Relaxed structures: Zn(0001) on Hf-ended SrHfO3(010) (orthorhombic perovskite structure)

The metal film is strained to fit the substrate, and the learned potential PET-MAD placed it. DFT then relaxed the substrate's upper half and the film's two nearest planes, with the rest of the film rigid.

The strained film alone (92 Zn atoms), relaxed in r2SCAN+rVV10:
92
Lattice="11.5074 0 0 0 11.5621 0 0 0 27.3047" pbc="T T F"
Zn 0.805 11.531 14.549
Zn 5.313 0.465 14.6
Zn 9.808 0.973 14.599
Zn 2.81 1.46 14.616
Zn 7.311 1.98 14.571
Zn 0.303 2.484 14.636
Zn 4.799 2.978 14.583
Zn 9.308 3.49 14.593
Zn 2.321 3.974 14.565
Zn 6.802 4.496 14.617
Zn 11.316 4.991 14.58
Zn 4.31 5.491 14.64
Zn 8.82 5.998 14.602
Zn 1.812 6.499 14.595
Zn 6.325 7.007 14.573
Zn 10.822 7.505 14.592
Zn 3.813 8 14.606
Zn 8.323 8.514 14.593
Zn 1.313 9.01 14.602
Zn 5.814 9.515 14.593
Zn 10.317 10.02 14.593
Zn 3.318 10.513 14.597
Zn 7.816 11.02 14.61
Zn 2.286 0.076 16.991
Zn 6.794 0.581 16.987
Zn 11.302 1.075 16.986
Zn 4.292 1.583 16.99
Zn 8.792 2.087 16.993
Zn 1.791 2.593 16.987
Zn 6.294 3.091 16.974
Zn 10.797 3.592 16.995
Zn 3.791 4.094 16.986
Zn 8.294 4.602 16.993
Zn 1.293 5.103 16.976
Zn 5.79 5.611 17.02
Zn 10.3 6.105 16.992
Zn 3.295 6.61 17.018
Zn 7.796 7.115 16.981
Zn 0.791 7.617 16.994
Zn 5.299 8.12 16.988
Zn 9.798 8.62 16.994
Zn 2.792 9.127 16.992
Zn 7.296 9.628 16.994
Zn 0.292 10.132 16.983
Zn 4.794 10.632 16.997
Zn 9.298 11.135 16.992
Zn 5.3 0.436 19.286
Zn 9.803 0.939 19.286
Zn 2.798 1.442 19.286
Zn 7.301 1.944 19.286
Zn 0.297 2.447 19.286
Zn 4.8 2.95 19.286
Zn 9.303 3.453 19.286
Zn 2.298 3.955 19.286
Zn 6.801 4.458 19.286
Zn 11.304 4.961 19.286
Zn 4.299 5.463 19.286
Zn 8.802 5.966 19.286
Zn 1.798 6.469 19.286
Zn 6.301 6.971 19.286
Zn 10.804 7.474 19.286
Zn 3.799 7.977 19.286
Zn 8.302 8.479 19.286
Zn 1.297 8.982 19.286
Zn 5.8 9.485 19.286
Zn 10.303 9.988 19.286
Zn 3.299 10.49 19.286
Zn 7.802 10.993 19.286
Zn 0.797 11.496 19.286
Zn 2.298 0.101 21.656
Zn 6.801 0.604 21.656
Zn 11.304 1.107 21.656
Zn 4.299 1.609 21.656
Zn 8.802 2.112 21.656
Zn 1.798 2.615 21.656
Zn 6.301 3.117 21.656
Zn 10.803 3.62 21.656
Zn 3.799 4.123 21.656
Zn 8.302 4.625 21.656
Zn 1.297 5.128 21.656
Zn 5.8 5.631 21.656
Zn 10.303 6.133 21.656
Zn 3.299 6.636 21.656
Zn 7.802 7.139 21.656
Zn 0.797 7.642 21.656
Zn 5.3 8.144 21.656
Zn 9.803 8.647 21.656
Zn 2.798 9.15 21.656
Zn 7.301 9.652 21.656
Zn 0.297 10.155 21.656
Zn 4.8 10.658 21.656
Zn 9.303 11.161 21.656

The substrate's slab alone (16 Hf, 48 O and 16 Sr atoms), relaxed in r2SCAN+rVV10:
80
Lattice="11.5074 0 0 0 11.5621 0 0 0 27.3047" pbc="T T F"
O 3.259 0.15 5.5
O 9.013 0.15 5.5
O 5.371 3.041 5.5
O 11.125 3.041 5.5
O 3.259 5.931 5.5
O 9.013 5.931 5.5
O 5.371 8.822 5.5
O 11.125 8.822 5.5
Sr 2.976 2.668 5.641
Sr 8.73 2.668 5.641
Sr 5.654 5.559 5.641
Sr 11.408 5.559 5.641
Sr 2.976 8.449 5.641
Sr 8.73 8.449 5.641
Sr 5.654 11.34 5.641
Sr 11.408 11.34 5.641
O 1.212 1.206 7.228
O 6.965 1.206 7.228
O 1.665 4.096 7.228
O 7.419 4.096 7.228
O 1.212 6.987 7.228
O 6.965 6.987 7.228
O 1.665 9.878 7.228
O 7.419 9.878 7.228
Hf 0.007 2.865 7.483
Hf 5.761 2.865 7.483
Hf 2.87 5.756 7.483
Hf 8.624 5.756 7.483
Hf 0.007 8.646 7.483
Hf 5.761 8.646 7.483
Hf 2.87 11.537 7.483
Hf 8.624 11.537 7.483
O 4.128 1.633 7.822
O 9.881 1.633 7.822
O 4.503 4.524 7.822
O 10.257 4.524 7.822
O 4.128 7.414 7.822
O 9.881 7.414 7.822
O 4.503 10.305 7.822
O 10.257 10.305 7.822
O 0.384 2.862 9.561
O 6.138 2.862 9.561
O 2.49 5.752 9.561
O 8.244 5.752 9.561
O 0.384 8.643 9.561
O 6.138 8.643 9.561
O 2.49 11.533 9.561
O 8.244 11.533 9.561
Sr 5.694 0.102 9.686
Sr 11.448 0.102 9.686
Sr 2.933 2.993 9.685
Sr 8.687 2.993 9.685
Sr 5.694 5.883 9.686
Sr 11.448 5.883 9.686
Sr 2.933 8.774 9.685
Sr 8.687 8.774 9.685
O 4.266 1.512 11.303
O 10.02 1.511 11.303
O 4.357 4.402 11.305
O 10.111 4.402 11.305
O 4.266 7.293 11.303
O 10.02 7.293 11.303
O 4.357 10.183 11.305
O 10.111 10.183 11.305
Hf 2.814 0.033 11.493
Hf 8.568 0.033 11.493
Hf 0.057 2.924 11.493
Hf 5.811 2.924 11.493
Hf 2.814 5.814 11.493
Hf 8.568 5.814 11.493
Hf 0.057 8.705 11.493
Hf 5.811 8.705 11.493
O 1.364 1.398 11.789
O 7.117 1.398 11.789
O 1.505 4.29 11.787
O 7.259 4.29 11.787
O 1.364 7.179 11.789
O 7.117 7.179 11.789
O 1.505 10.071 11.787
O 7.259 10.071 11.787

The strained film alone (92 Zn atoms), relaxed in r2SCAN+rVV10:
92
Lattice="11.5074 0 0 0 11.5621 0 0 0 27.3047" pbc="T T F"
Zn 5.268 0.466 14.015
Zn 9.771 0.969 14.015
Zn 2.766 1.471 14.015
Zn 7.269 1.974 14.015
Zn 0.265 2.477 14.015
Zn 4.768 2.98 14.015
Zn 9.27 3.482 14.015
Zn 2.266 3.985 14.015
Zn 6.769 4.488 14.015
Zn 11.272 4.99 14.015
Zn 4.267 5.493 14.015
Zn 8.77 5.996 14.015
Zn 1.766 6.498 14.015
Zn 6.269 7.001 14.015
Zn 10.771 7.504 14.015
Zn 3.767 8.007 14.015
Zn 8.27 8.509 14.015
Zn 1.265 9.012 14.015
Zn 5.768 9.515 14.015
Zn 10.271 10.017 14.015
Zn 3.266 10.52 14.015
Zn 7.769 11.023 14.015
Zn 0.765 11.525 14.015
Zn 2.237 0.069 16.432
Zn 6.74 0.572 16.432
Zn 11.243 1.075 16.432
Zn 4.238 1.577 16.432
Zn 8.741 2.08 16.432
Zn 1.737 2.583 16.432
Zn 6.239 3.085 16.432
Zn 10.742 3.588 16.432
Zn 3.738 4.091 16.432
Zn 8.241 4.594 16.432
Zn 1.236 5.096 16.432
Zn 5.739 5.599 16.432
Zn 10.242 6.102 16.432
Zn 3.237 6.604 16.432
Zn 7.74 7.107 16.432
Zn 0.736 7.61 16.432
Zn 5.239 8.112 16.432
Zn 9.742 8.615 16.432
Zn 2.737 9.118 16.432
Zn 7.24 9.621 16.432
Zn 0.236 10.123 16.432
Zn 4.739 10.626 16.432
Zn 9.242 11.129 16.432
Zn 5.255 0.422 18.742
Zn 9.758 0.925 18.742
Zn 2.753 1.428 18.742
Zn 7.256 1.93 18.742
Zn 0.252 2.433 18.742
Zn 4.755 2.936 18.742
Zn 9.258 3.439 18.742
Zn 2.253 3.941 18.742
Zn 6.756 4.444 18.742
Zn 11.259 4.947 18.742
Zn 4.254 5.449 18.742
Zn 8.757 5.952 18.742
Zn 1.753 6.455 18.742
Zn 6.256 6.957 18.742
Zn 10.759 7.46 18.742
Zn 3.754 7.963 18.742
Zn 8.257 8.466 18.742
Zn 1.252 8.968 18.742
Zn 5.755 9.471 18.742
Zn 10.258 9.974 18.742
Zn 3.254 10.476 18.742
Zn 7.757 10.979 18.742
Zn 0.752 11.482 18.742
Zn 2.253 0.087 21.112
Zn 6.756 0.59 21.112
Zn 11.259 1.093 21.112
Zn 4.254 1.595 21.112
Zn 8.757 2.098 21.112
Zn 1.753 2.601 21.112
Zn 6.256 3.103 21.112
Zn 10.759 3.606 21.112
Zn 3.754 4.109 21.112
Zn 8.257 4.611 21.112
Zn 1.252 5.114 21.112
Zn 5.755 5.617 21.112
Zn 10.258 6.12 21.112
Zn 3.254 6.622 21.112
Zn 7.757 7.125 21.112
Zn 0.752 7.628 21.112
Zn 5.255 8.13 21.112
Zn 9.758 8.633 21.112
Zn 2.753 9.136 21.112
Zn 7.256 9.638 21.112
Zn 0.252 10.141 21.112
Zn 4.755 10.644 21.112
Zn 9.258 11.146 21.112
